Relaxed structures: P63/mmc Mg(10-10) on Pca21 HfO2(100)

5 cells of Mg(10-10) on 3 of HfO2(100), with [0001] along [001]; the film is strained by −3.8% and −4.2% in the plane and +2.8% along its normal. The learned potential PET-MAD placed the film on the substrate, for up to three pairs of terminations. DFT then relaxed up to 6 Å on each side of the interface, with the rest of the substrate held and the rest of the film rigid, and the same atoms of each slab alone.

The interface (Hf42Mg50O84), relaxed in r2SCAN+rVV10:
176
Lattice="0 5.0371 0 -15.0441 0 0 0 0 44.8" pbc="T T F"
O -15.03 3.817 6.612
O -10.015 3.817 6.612
O -5 3.817 6.612
O -12.581 1.127 6.797
O -7.566 1.127 6.797
O -2.552 1.127 6.797
Hf -13.841 2.534 7.546
Hf -8.826 2.534 7.546
Hf -3.812 2.534 7.546
Hf -11.252 4.989 7.728
Hf -6.237 4.989 7.728
Hf -1.223 4.989 7.728
O -12.324 3.434 8.414
O -7.309 3.434 8.414
O -2.295 3.434 8.414
O -14.961 1.286 8.663
O -9.947 1.286 8.663
O -4.932 1.286 8.663
O -14.935 3.794 9.201
O -9.92 3.794 9.201
O -4.905 3.794 9.201
O -12.306 0.844 9.54
O -7.291 0.844 9.54
O -2.277 0.844 9.54
Hf -11.226 2.518 10.136
Hf -6.211 2.518 10.136
Hf -1.196 2.518 10.136
Hf -13.865 5.009 10.461
Hf -8.851 5.009 10.461
Hf -3.836 5.009 10.461
O -12.864 3.27 11.033
O -7.85 3.27 11.033
O -2.835 3.27 11.033
O -10.213 1.26 11.453
O -5.198 1.26 11.453
O -0.183 1.26 11.453
O -10.221 3.772 11.76
O -5.206 3.772 11.76
O -0.191 3.772 11.76
O -12.898 0.694 12.248
O -7.884 0.694 12.248
O -2.869 0.694 12.248
Hf -13.879 2.522 12.766
Hf -8.864 2.522 12.766
Hf -3.85 2.522 12.766
Hf -11.194 0.003 13.107
Hf -6.18 0.003 13.107
Hf -1.165 0.003 13.107
O -12.175 3.213 13.625
O -7.16 3.213 13.625
O -2.146 3.213 13.625
O -14.841 1.261 14.163
O -9.826 1.261 14.163
O -4.812 1.261 14.163
O -14.841 3.779 14.322
O -9.826 3.779 14.322
O -4.812 3.779 14.322
O -12.175 0.694 14.859
O -7.16 0.694 14.859
O -2.146 0.694 14.859
Hf -11.194 2.522 15.377
Hf -6.18 2.522 15.377
Hf -1.165 2.522 15.377
Hf -13.879 0.003 15.719
Hf -8.864 0.003 15.719
Hf -3.85 0.003 15.719
O -12.898 3.213 16.237
O -7.884 3.213 16.237
O -2.869 3.213 16.237
O -10.232 1.261 16.774
O -5.218 1.261 16.774
O -0.203 1.261 16.774
O -10.232 3.779 16.933
O -5.218 3.779 16.933
O -0.203 3.779 16.933
O -12.898 0.694 17.47
O -7.884 0.694 17.47
O -2.869 0.694 17.47
Hf -13.879 2.522 17.989
Hf -8.864 2.522 17.989
Hf -3.85 2.522 17.989
Hf -11.194 0.003 18.33
Hf -6.18 0.003 18.33
Hf -1.165 0.003 18.33
O -12.175 3.213 18.848
O -7.16 3.213 18.848
O -2.146 3.213 18.848
O -14.844 1.251 19.359
O -9.833 1.264 19.36
O -4.823 1.268 19.354
O -14.854 3.772 19.598
O -9.823 3.796 19.583
O -4.833 3.798 19.61
O -12.188 0.708 20.099
O -7.175 0.724 20.094
O -2.165 0.721 20.083
Hf -11.164 2.51 20.604
Hf -6.193 2.521 20.628
Hf -1.193 2.513 20.618
Hf -13.866 5.017 20.947
Hf -8.842 0.009 20.974
Hf -3.847 0.02 20.966
O -2.858 3.262 21.439
O -12.844 3.227 21.477
O -7.877 3.244 21.472
O -10.201 1.255 21.938
O -5.154 1.312 21.924
O -0.158 1.258 21.925
O -10.244 3.796 22.265
O -0.17 3.814 22.31
O -5.176 3.872 22.367
O -2.771 0.788 22.75
O -12.908 0.645 22.808
O -7.823 0.745 22.779
Hf -13.855 2.443 23.147
Hf -8.873 2.511 23.235
Hf -3.818 2.506 23.219
Hf -1.143 0.059 23.638
Hf -11.205 4.962 23.645
Hf -6.198 0.038 23.707
O -2.275 3.445 24.096
O -7.326 3.37 24.151
O -12.441 3.232 24.355
O -10.036 1.318 24.524
O -5.016 1.512 24.521
O -0.031 1.636 24.591
Mg -10.845 2.779 25.735
Mg -1.536 2.693 25.775
Mg -13.677 2.852 26.073
Mg -7.615 2.927 26.076
Mg -9.297 0.295 26.222
Mg -4.761 2.703 26.166
Mg -3.157 0.167 26.85
Mg -0.173 0.207 26.856
Mg -6.328 0.277 27.115
Mg -12.18 0.285 27.172
Mg -9.246 2.715 28.604
Mg -3.141 2.699 28.73
Mg -0.161 2.693 28.756
Mg -12.201 2.764 28.835
Mg -6.209 2.736 28.872
Mg -13.723 0.2 29.847
Mg -10.693 0.21 29.845
Mg -4.672 0.2 29.797
Mg -1.672 0.179 29.807
Mg -7.74 0.2 29.852
Mg -13.712 2.709 31.649
Mg -10.704 2.709 31.649
Mg -7.695 2.709 31.649
Mg -4.686 2.709 31.649
Mg -1.677 2.709 31.649
Mg -12.208 0.191 32.664
Mg -9.199 0.191 32.664
Mg -6.19 0.191 32.664
Mg -3.182 0.191 32.664
Mg -0.173 0.191 32.664
Mg -12.212 2.71 34.46
Mg -9.203 2.71 34.46
Mg -6.195 2.71 34.46
Mg -3.186 2.71 34.46
Mg -0.177 2.71 34.46
Mg -13.716 0.19 35.459
Mg -10.707 0.19 35.459
Mg -7.698 0.19 35.459
Mg -4.689 0.19 35.459
Mg -1.681 0.19 35.459
Mg -13.722 2.709 37.3
Mg -10.713 2.709 37.3
Mg -7.704 2.709 37.3
Mg -4.695 2.709 37.3
Mg -1.686 2.709 37.3
Mg -12.216 0.191 38.242
Mg -9.207 0.191 38.242
Mg -6.198 0.191 38.242
Mg -3.19 0.191 38.242
Mg -0.181 0.191 38.242

The strained slab of P63/mmc Mg(10-10) alone (Mg50), relaxed in r2SCAN+rVV10:
50
Lattice="0 5.0371 0 -15.0441 0 0 0 0 25.6" pbc="T T F"
Mg -13.72 2.71 6.557
Mg -10.712 2.71 6.557
Mg -7.703 2.71 6.557
Mg -4.694 2.71 6.557
Mg -1.685 2.71 6.557
Mg -12.216 0.192 7.54
Mg -9.207 0.192 7.54
Mg -6.198 0.192 7.54
Mg -3.189 0.192 7.54
Mg -0.181 0.192 7.54
Mg -12.216 2.71 9.411
Mg -9.207 2.71 9.411
Mg -6.198 2.71 9.411
Mg -3.189 2.71 9.411
Mg -0.18 2.71 9.411
Mg -13.72 0.192 10.443
Mg -10.711 0.192 10.443
Mg -7.702 0.192 10.443
Mg -4.694 0.192 10.443
Mg -1.685 0.192 10.443
Mg -13.72 2.71 12.292
Mg -10.711 2.71 12.292
Mg -7.703 2.71 12.292
Mg -4.694 2.71 12.292
Mg -1.685 2.71 12.292
Mg -12.216 0.192 13.307
Mg -9.207 0.192 13.307
Mg -6.198 0.192 13.307
Mg -3.189 0.192 13.307
Mg -0.18 0.192 13.307
Mg -12.22 2.711 15.103
Mg -9.211 2.711 15.103
Mg -6.202 2.711 15.103
Mg -3.193 2.711 15.103
Mg -0.185 2.711 15.103
Mg -13.723 0.191 16.102
Mg -10.715 0.191 16.102
Mg -7.706 0.191 16.102
Mg -4.697 0.191 16.102
Mg -1.688 0.191 16.102
Mg -13.729 2.71 17.943
Mg -10.721 2.71 17.943
Mg -7.712 2.71 17.943
Mg -4.703 2.71 17.943
Mg -1.694 2.71 17.943
Mg -12.224 0.191 18.884
Mg -9.215 0.191 18.884
Mg -6.206 0.191 18.884
Mg -3.197 0.191 18.884
Mg -0.189 0.191 18.884
